Relaxed crystal structures

ReSeS (P-1), relaxed in r2SCAN+rVV10:
{"group": "P-1", "cell": {"a": 6.747, "b": 6.596, "c": 6.545, "alpha": 120.82, "beta": 86.03, "gamma": 108.67}, "sites": [["Re", "2i", 0.4929, 0.0594, 0.2507], ["Re", "2i", 0.5026, 0.5147, 0.2989], ["Se", "2i", 0.204, 0.2358, 0.3739], ["S", "2i", 0.2907, 0.7712, 0.3918], ["Se", "2i", 0.7669, 0.2893, 0.112], ["S", "2i", 0.681, 0.7558, 0.1106]]}

ZrSe2S (Pnma), relaxed in r2SCAN+rVV10:
{"group": "Pnma", "cell": {"a": 18.555, "b": 3.709, "c": 5.291}, "sites": [["Zr", "4c", 0.3232, 0.25, 0.867], ["S", "4c", 0.2752, 0.25, 0.3672], ["Se", "4c", 0.4115, 0.75, 0.0925], ["Se", "4c", 0.415, 0.75, 0.6505]]}

ZrSe2S (P21/m), relaxed in r2SCAN+rVV10:
{"group": "P2_1/m", "cell": {"a": 5.348, "b": 3.731, "c": 9.308, "beta": 97.83}, "sites": [["Zr", "2e", 0.2907, 0.25, 0.6616], ["Se", "2e", 0.7655, 0.25, 0.5559], ["S", "2e", 0.4628, 0.25, 0.1822], ["Se", "2e", 0.8683, 0.25, 0.1524]]}
